Relaxed structures: P-3m1 Sb2Te(0001) on P4/nmm CaHCl(001)

7 cells of Sb2Te(0001) on 8 of CaHCl(001), with [1-100] along [100]; the film is strained by +1.9% and +0.8% in the plane and −1.8% along its normal. The learned potential PET-MAD placed the film on the substrate, for up to three pairs of terminations. DFT then relaxed up to 6 Å on each side of the interface, with the rest of the substrate held and the rest of the film rigid, and the same atoms of each slab alone.

The interface (48 Ca, 48 Cl, 48 H, 42 Sb and 21 Te atoms), relaxed in r2SCAN+rVV10:
207
Lattice="-7.6155 0 0 -3.8077 -15.231 0 0 0 50.4" pbc="T T F"
Cl -9.518 -15.225 7.02
Cl -5.71 -15.225 7.02
Cl -9.518 -11.418 7.02
Cl -5.71 -11.418 7.02
Cl -5.71 -7.61 7.02
Cl -1.902 -7.61 7.02
Cl -5.71 -3.802 7.02
Cl -1.902 -3.802 7.02
Ca -7.613 -13.324 8.168
Ca -3.806 -13.324 8.168
Ca -7.614 -9.516 8.168
Ca -3.806 -9.516 8.168
Ca -7.614 -5.709 8.168
Ca -3.806 -5.709 8.168
Ca -7.613 -1.901 8.168
Ca -3.806 -1.901 8.168
H -7.617 -15.229 9.478
H -3.809 -15.229 9.478
H -9.521 -13.324 9.478
H -5.713 -13.324 9.478
H -7.617 -11.422 9.478
H -3.809 -11.422 9.478
H -9.521 -9.516 9.478
H -5.713 -9.516 9.478
H -7.617 -7.614 9.478
H -3.809 -7.614 9.478
H -5.713 -5.708 9.478
H -1.905 -5.708 9.478
H -7.617 -3.806 9.478
H -3.809 -3.806 9.478
H -5.713 -1.901 9.478
H -1.905 -1.901 9.478
Ca -9.522 -15.228 10.789
Ca -5.714 -15.228 10.789
Ca -9.522 -11.421 10.789
Ca -5.714 -11.421 10.789
Ca -5.714 -7.613 10.789
Ca -1.906 -7.613 10.789
Ca -5.714 -3.805 10.789
Ca -1.906 -3.805 10.789
Cl -7.615 -13.327 11.848
Cl -3.808 -13.327 11.848
Cl -7.615 -9.519 11.848
Cl -3.808 -9.519 11.848
Cl -7.615 -5.712 11.848
Cl -3.808 -5.712 11.848
Cl -7.615 -1.904 11.848
Cl -3.808 -1.904 11.848
Cl -9.519 -11.423 13.892
Cl -5.712 -11.423 13.892
Cl -5.712 -7.615 13.892
Cl -1.904 -7.615 13.892
Cl -5.712 -3.808 13.892
Cl -1.904 -3.808 13.892
Cl -5.712 0 13.892
Cl -1.904 0 13.892
Ca -7.615 -13.327 14.952
Ca -3.808 -13.327 14.952
Ca -7.615 -9.519 14.952
Ca -3.808 -9.519 14.952
Ca -7.615 -5.712 14.952
Ca -3.808 -5.712 14.952
Ca -7.615 -1.904 14.952
Ca -3.808 -1.904 14.952
H -9.519 -13.327 16.274
H -5.712 -13.327 16.274
H -7.615 -11.423 16.274
H -3.808 -11.423 16.274
H -9.519 -9.519 16.274
H -5.712 -9.519 16.274
H -7.615 -7.615 16.274
H -3.808 -7.615 16.274
H -5.712 -5.712 16.274
H -1.904 -5.712 16.274
H -7.615 -3.808 16.274
H -3.808 -3.808 16.274
H -5.712 -1.904 16.274
H -1.904 -1.904 16.274
H -3.808 0 16.274
H 0 0 16.274
Ca -9.519 -11.423 17.597
Ca -5.712 -11.423 17.597
Ca -5.712 -7.615 17.597
Ca -1.904 -7.615 17.597
Ca -5.712 -3.808 17.597
Ca -1.904 -3.808 17.597
Ca -5.712 0 17.597
Ca -1.904 0 17.597
Cl -7.615 -13.327 18.656
Cl -3.808 -13.327 18.656
Cl -7.615 -9.519 18.656
Cl -3.808 -9.519 18.656
Cl -7.615 -5.712 18.656
Cl -3.808 -5.712 18.656
Cl -7.615 -1.904 18.656
Cl -3.808 -1.904 18.656
Cl -9.519 -11.423 20.7
Cl -5.712 -11.423 20.7
Cl -5.712 -7.615 20.7
Cl -1.904 -7.615 20.7
Cl -5.712 -3.808 20.7
Cl -1.904 -3.808 20.7
Cl -5.712 0 20.7
Cl -1.904 0 20.7
Ca -7.613 -13.327 21.747
Ca -3.811 -13.327 21.745
Ca -7.616 -9.52 21.748
Ca -3.809 -9.52 21.748
Ca -7.619 -5.713 21.745
Ca -3.805 -5.713 21.747
Ca -7.619 -1.904 21.743
Ca -3.804 -1.904 21.745
H -9.522 -13.328 23.065
H -5.711 -13.326 23.063
H -7.616 -11.424 23.066
H -3.809 -11.424 23.068
H -9.521 -9.521 23.067
H -5.713 -9.519 23.067
H -7.616 -7.616 23.068
H -3.809 -7.616 23.067
H -5.714 -5.712 23.065
H -1.903 -5.714 23.064
H -7.615 -3.808 23.065
H -3.809 -3.809 23.062
H -5.714 -1.904 23.064
H -1.902 -1.905 23.06
H -7.615 -0.001 23.065
H -3.81 -0.001 23.061
Ca -5.712 -3.807 24.343
Ca -5.712 -0.002 24.343
Ca -9.521 -11.426 24.353
Ca -5.713 -11.423 24.368
Ca -5.713 -7.614 24.355
Ca -1.905 -7.617 24.367
Ca -1.905 -3.808 24.367
Ca -1.905 -0.001 24.366
Cl -7.605 -13.334 25.481
Cl -3.822 -13.33 25.492
Cl -7.618 -9.524 25.49
Cl -3.812 -9.518 25.49
Cl -7.629 -5.711 25.493
Cl -3.799 -5.707 25.482
Cl -7.634 -1.905 25.49
Cl -3.792 -1.905 25.477
Sb -5.723 -15.007 28.525
Sb -5.717 -10.679 28.537
Sb -9.523 -8.435 28.54
Sb -1.915 -4.102 28.525
Sb -9.513 -12.793 28.565
Sb -5.705 -6.324 28.564
Sb -5.701 -1.943 28.575
Sb -10.803 -14.986 30.035
Sb -6.974 -12.835 30.047
Sb -3.181 -10.621 30.038
Sb -6.987 -8.493 30.039
Sb -3.166 -6.276 30.047
Sb -6.994 -4.128 30.035
Sb -3.159 -1.939 30.05
Sb -8.248 -14.995 32.316
Sb -4.441 -12.819 32.314
Sb -8.249 -10.644 32.317
Sb -4.441 -8.466 32.316
Sb -8.248 -6.292 32.315
Sb -4.441 -4.115 32.317
Sb -0.633 -1.94 32.313
Sb -5.705 -14.993 33.813
Sb -9.513 -12.817 33.813
Sb -5.705 -10.642 33.813
Sb -9.513 -8.466 33.813
Sb -5.705 -6.29 33.813
Sb -1.898 -4.114 33.813
Sb -5.705 -1.938 33.813
Te -10.775 -14.992 36.302
Te -6.968 -12.816 36.302
Te -3.16 -10.64 36.302
Te -6.968 -8.464 36.302
Te -3.16 -6.288 36.302
Te -6.968 -4.112 36.302
Te -3.16 -1.937 36.302
Sb -8.239 -14.99 37.962
Sb -4.431 -12.814 37.962
Sb -8.239 -10.638 37.962
Sb -4.431 -8.462 37.962
Sb -8.239 -6.287 37.962
Sb -4.431 -4.111 37.962
Sb -0.624 -1.935 37.962
Te -5.717 -14.99 39.855
Te -9.524 -12.814 39.855
Te -5.717 -10.638 39.855
Te -9.524 -8.462 39.855
Te -5.717 -6.287 39.855
Te -1.909 -4.111 39.855
Te -5.717 -1.935 39.855
Sb -10.799 -14.989 41.792
Sb -6.992 -12.813 41.792
Sb -3.184 -10.638 41.792
Sb -6.992 -8.462 41.792
Sb -3.184 -6.286 41.792
Sb -6.992 -4.11 41.792
Sb -3.184 -1.934 41.792
Te -8.272 -14.992 43.442
Te -4.464 -12.816 43.442
Te -8.272 -10.64 43.442
Te -4.464 -8.464 43.442
Te -8.272 -6.288 43.442
Te -4.464 -4.112 43.442
Te -0.656 -1.937 43.442

The strained slab of P-3m1 Sb2Te(0001) alone (42 Sb and 21 Te atoms), relaxed in r2SCAN+rVV10:
63
Lattice="-7.6155 0 0 -3.8077 -15.231 0 0 0 28" pbc="T T F"
Sb -5.722 -14.999 6.531
Sb -9.53 -12.823 6.531
Sb -5.722 -10.647 6.531
Sb -9.529 -8.471 6.531
Sb -5.722 -6.295 6.531
Sb -1.914 -4.119 6.531
Sb -5.722 -1.944 6.531
Sb -10.795 -14.998 8.031
Sb -6.987 -12.822 8.031
Sb -3.179 -10.646 8.031
Sb -6.987 -8.471 8.031
Sb -3.179 -6.295 8.031
Sb -6.987 -4.119 8.031
Sb -3.179 -1.943 8.031
Sb -8.266 -14.998 10.314
Sb -4.458 -12.822 10.314
Sb -8.266 -10.646 10.314
Sb -4.458 -8.47 10.314
Sb -8.266 -6.295 10.314
Sb -4.458 -4.119 10.314
Sb -0.65 -1.943 10.314
Sb -5.725 -14.997 11.81
Sb -9.532 -12.821 11.81
Sb -5.725 -10.645 11.81
Sb -9.532 -8.469 11.81
Sb -5.725 -6.293 11.81
Sb -1.917 -4.117 11.81
Sb -5.725 -1.942 11.81
Te -10.795 -14.995 14.299
Te -6.987 -12.819 14.299
Te -3.179 -10.644 14.299
Te -6.987 -8.468 14.299
Te -3.179 -6.292 14.299
Te -6.987 -4.116 14.299
Te -3.179 -1.94 14.299
Sb -8.258 -14.993 15.959
Sb -4.451 -12.818 15.959
Sb -8.258 -10.642 15.959
Sb -4.451 -8.466 15.959
Sb -8.258 -6.29 15.959
Sb -4.451 -4.114 15.959
Sb -0.643 -1.938 15.959
Te -5.736 -14.994 17.852
Te -9.544 -12.818 17.852
Te -5.736 -10.642 17.852
Te -9.544 -8.466 17.852
Te -5.736 -6.29 17.852
Te -1.928 -4.114 17.852
Te -5.736 -1.938 17.852
Sb -10.819 -14.993 19.789
Sb -7.011 -12.817 19.789
Sb -3.203 -10.641 19.789
Sb -7.011 -8.465 19.789
Sb -3.203 -6.29 19.789
Sb -7.011 -4.114 19.789
Sb -3.203 -1.938 19.789
Te -8.291 -14.995 21.439
Te -4.483 -12.819 21.439
Te -8.291 -10.644 21.439
Te -4.483 -8.468 21.439
Te -8.291 -6.292 21.439
Te -4.483 -4.116 21.439
Te -0.675 -1.94 21.439

The interface (48 Ca, 48 Cl, 48 H, 42 Sb and 21 Te atoms), relaxed in r2SCAN+rVV10:
207
Lattice="-7.6155 0 0 -3.8077 -15.231 0 0 0 50.4" pbc="T T F"
Cl -9.518 -15.225 6.986
Cl -5.71 -15.225 6.986
Cl -9.518 -11.418 6.986
Cl -5.71 -11.418 6.986
Cl -5.71 -7.61 6.986
Cl -1.902 -7.61 6.986
Cl -5.71 -3.802 6.986
Cl -1.902 -3.802 6.986
Ca -7.613 -13.324 8.134
Ca -3.806 -13.324 8.134
Ca -7.614 -9.516 8.134
Ca -3.806 -9.516 8.134
Ca -7.614 -5.709 8.134
Ca -3.806 -5.709 8.134
Ca -7.613 -1.901 8.134
Ca -3.806 -1.901 8.134
H -7.617 -15.229 9.443
H -3.809 -15.229 9.443
H -9.521 -13.324 9.443
H -5.713 -13.324 9.443
H -7.617 -11.422 9.443
H -3.809 -11.422 9.443
H -9.521 -9.516 9.443
H -5.713 -9.516 9.443
H -7.617 -7.614 9.443
H -3.809 -7.614 9.443
H -5.713 -5.708 9.443
H -1.905 -5.708 9.443
H -7.617 -3.806 9.443
H -3.809 -3.806 9.443
H -5.713 -1.901 9.443
H -1.905 -1.901 9.443
Ca -9.522 -15.228 10.755
Ca -5.714 -15.228 10.755
Ca -9.522 -11.421 10.755
Ca -5.714 -11.421 10.755
Ca -5.714 -7.613 10.755
Ca -1.906 -7.613 10.755
Ca -5.714 -3.805 10.755
Ca -1.906 -3.805 10.755
Cl -7.615 -13.327 11.814
Cl -3.808 -13.327 11.814
Cl -7.615 -9.519 11.814
Cl -3.808 -9.519 11.814
Cl -7.615 -5.712 11.814
Cl -3.808 -5.712 11.814
Cl -7.615 -1.904 11.814
Cl -3.808 -1.904 11.814
Cl -9.519 -11.423 13.858
Cl -5.712 -11.423 13.858
Cl -5.712 -7.615 13.858
Cl -1.904 -7.615 13.858
Cl -5.712 -3.808 13.858
Cl -1.904 -3.808 13.858
Cl -5.712 0 13.858
Cl -1.904 0 13.858
Ca -7.615 -13.327 14.917
Ca -3.808 -13.327 14.917
Ca -7.615 -9.519 14.917
Ca -3.808 -9.519 14.917
Ca -7.615 -5.712 14.917
Ca -3.808 -5.712 14.917
Ca -7.615 -1.904 14.917
Ca -3.808 -1.904 14.917
H -9.519 -13.327 16.24
H -5.712 -13.327 16.24
H -7.615 -11.423 16.24
H -3.808 -11.423 16.24
H -9.519 -9.519 16.24
H -5.712 -9.519 16.24
H -7.615 -7.615 16.24
H -3.808 -7.615 16.24
H -5.712 -5.712 16.24
H -1.904 -5.712 16.24
H -7.615 -3.808 16.24
H -3.808 -3.808 16.24
H -5.712 -1.904 16.24
H -1.904 -1.904 16.24
H -3.808 0 16.24
H 0 0 16.24
Ca -9.519 -11.423 17.562
Ca -5.712 -11.423 17.562
Ca -5.712 -7.615 17.562
Ca -1.904 -7.615 17.562
Ca -5.712 -3.808 17.562
Ca -1.904 -3.808 17.562
Ca -5.712 0 17.562
Ca -1.904 0 17.562
Cl -7.615 -13.327 18.622
Cl -3.808 -13.327 18.622
Cl -7.615 -9.519 18.622
Cl -3.808 -9.519 18.622
Cl -7.615 -5.712 18.622
Cl -3.808 -5.712 18.622
Cl -7.615 -1.904 18.622
Cl -3.808 -1.904 18.622
Cl -9.519 -11.423 20.665
Cl -5.712 -11.423 20.665
Cl -5.712 -7.615 20.665
Cl -1.904 -7.615 20.665
Cl -5.712 -3.808 20.665
Cl -1.904 -3.808 20.665
Cl -5.712 0 20.665
Cl -1.904 0 20.665
Ca -7.616 -13.327 21.725
Ca -3.808 -13.327 21.725
Ca -7.618 -9.52 21.724
Ca -3.806 -9.52 21.724
Ca -7.618 -5.712 21.723
Ca -3.806 -5.712 21.724
Ca -7.617 -1.904 21.725
Ca -3.807 -1.904 21.725
H -9.52 -13.328 23.029
H -5.712 -13.327 23.029
H -7.615 -11.424 23.03
H -3.808 -11.424 23.029
H -9.519 -9.521 23.026
H -5.712 -9.52 23.029
H -7.615 -7.616 23.027
H -3.809 -7.616 23.026
H -5.712 -5.712 23.028
H -1.903 -5.712 23.024
H -7.615 -3.808 23.028
H -3.809 -3.808 23.027
H -5.712 -1.904 23.029
H -1.904 -1.903 23.027
H -3.808 0 23.03
H 0 0 23.03
Ca -9.52 -11.423 24.341
Ca -5.712 -11.422 24.332
Ca -5.712 -7.615 24.325
Ca -1.904 -7.615 24.341
Ca -5.712 -3.809 24.328
Ca -1.904 -3.809 24.341
Ca -5.712 -0.001 24.335
Ca -1.904 0 24.34
Cl -3.798 -9.516 25.45
Cl -3.795 -5.713 25.448
Cl -7.618 -13.328 25.455
Cl -3.807 -13.325 25.454
Cl -7.627 -9.517 25.454
Cl -7.629 -5.713 25.453
Cl -7.625 -1.906 25.454
Cl -3.8 -1.907 25.451
Te -5.714 -14.359 28.578
Te -9.524 -12.102 28.568
Te -5.712 -9.994 28.595
Te -9.53 -7.779 28.551
Te -5.712 -5.609 28.602
Te -1.913 -3.463 28.559
Te -5.713 -1.226 28.59
Sb -10.811 -14.332 30.224
Sb -7.004 -12.133 30.23
Sb -3.193 -9.975 30.203
Sb -7.004 -7.791 30.243
Sb -3.191 -5.618 30.196
Sb -7.003 -3.451 30.241
Sb -3.194 -1.258 30.209
Te -8.261 -14.328 32.164
Te -4.457 -12.129 32.167
Te -8.252 -9.972 32.156
Te -4.465 -7.785 32.171
Te -8.249 -5.611 32.152
Te -4.463 -3.444 32.17
Te -0.639 -1.252 32.158
Sb -5.732 -14.318 34.1
Sb -9.54 -12.143 34.1
Sb -5.732 -9.967 34.1
Sb -9.539 -7.791 34.1
Sb -5.732 -5.615 34.1
Sb -1.924 -3.439 34.1
Sb -5.732 -1.263 34.1
Te -10.811 -14.316 35.76
Te -7.004 -12.14 35.76
Te -3.196 -9.964 35.76
Te -7.004 -7.788 35.76
Te -3.196 -5.612 35.76
Te -7.004 -3.437 35.76
Te -3.196 -1.261 35.76
Sb -8.266 -14.318 38.251
Sb -4.458 -12.142 38.251
Sb -8.266 -9.966 38.251
Sb -4.458 -7.79 38.251
Sb -8.266 -5.614 38.251
Sb -4.458 -3.439 38.251
Sb -0.65 -1.263 38.251
Sb -5.728 -14.313 39.731
Sb -9.536 -12.137 39.731
Sb -5.728 -9.961 39.731
Sb -9.536 -7.785 39.731
Sb -5.728 -5.609 39.731
Sb -1.921 -3.433 39.731
Sb -5.728 -1.258 39.731
Sb -10.807 -14.316 42.02
Sb -7 -12.14 42.02
Sb -3.192 -9.964 42.02
Sb -7 -7.788 42.02
Sb -3.192 -5.612 42.02
Sb -7 -3.437 42.02
Sb -3.192 -1.261 42.02
Sb -8.275 -14.316 43.504
Sb -4.468 -12.14 43.504
Sb -8.275 -9.964 43.504
Sb -4.468 -7.788 43.504
Sb -8.275 -5.612 43.504
Sb -4.468 -3.436 43.504
Sb -0.66 -1.261 43.504

The strained slab of P-3m1 Sb2Te(0001) alone (42 Sb and 21 Te atoms), relaxed in r2SCAN+rVV10:
63
Lattice="-7.6155 0 0 -3.8077 -15.231 0 0 0 28" pbc="T T F"
Te -5.725 -14.32 6.523
Te -9.532 -12.144 6.523
Te -5.725 -9.968 6.523
Te -9.532 -7.792 6.523
Te -5.725 -5.616 6.523
Te -1.917 -3.441 6.523
Te -5.725 -1.265 6.523
Sb -10.801 -14.323 8.168
Sb -6.993 -12.147 8.168
Sb -3.186 -9.972 8.168
Sb -6.993 -7.796 8.168
Sb -3.186 -5.62 8.168
Sb -6.993 -3.444 8.168
Sb -3.186 -1.268 8.168
Te -8.275 -14.319 10.109
Te -4.467 -12.144 10.109
Te -8.275 -9.968 10.109
Te -4.467 -7.792 10.109
Te -8.275 -5.616 10.109
Te -4.467 -3.44 10.109
Te -0.659 -1.264 10.109
Sb -5.747 -14.323 12.037
Sb -9.555 -12.147 12.037
Sb -5.747 -9.971 12.037
Sb -9.555 -7.795 12.037
Sb -5.747 -5.619 12.037
Sb -1.939 -3.443 12.037
Sb -5.747 -1.268 12.037
Te -10.827 -14.32 13.697
Te -7.019 -12.144 13.697
Te -3.211 -9.969 13.697
Te -7.019 -7.793 13.697
Te -3.211 -5.617 13.697
Te -7.019 -3.441 13.697
Te -3.211 -1.265 13.697
Sb -8.281 -14.322 16.189
Sb -4.473 -12.146 16.189
Sb -8.281 -9.971 16.189
Sb -4.473 -7.795 16.189
Sb -8.281 -5.619 16.189
Sb -4.473 -3.443 16.189
Sb -0.666 -1.267 16.189
Sb -5.744 -14.317 17.669
Sb -9.551 -12.141 17.669
Sb -5.744 -9.966 17.669
Sb -9.551 -7.79 17.669
Sb -5.744 -5.614 17.669
Sb -1.936 -3.438 17.669
Sb -5.744 -1.262 17.669
Sb -10.823 -14.32 19.957
Sb -7.015 -12.144 19.957
Sb -3.207 -9.969 19.957
Sb -7.015 -7.793 19.957
Sb -3.207 -5.617 19.957
Sb -7.015 -3.441 19.957
Sb -3.207 -1.265 19.957
Sb -8.291 -14.32 21.441
Sb -4.483 -12.144 21.441
Sb -8.291 -9.968 21.441
Sb -4.483 -7.793 21.441
Sb -8.291 -5.617 21.441
Sb -4.483 -3.441 21.441
Sb -0.675 -1.265 21.441
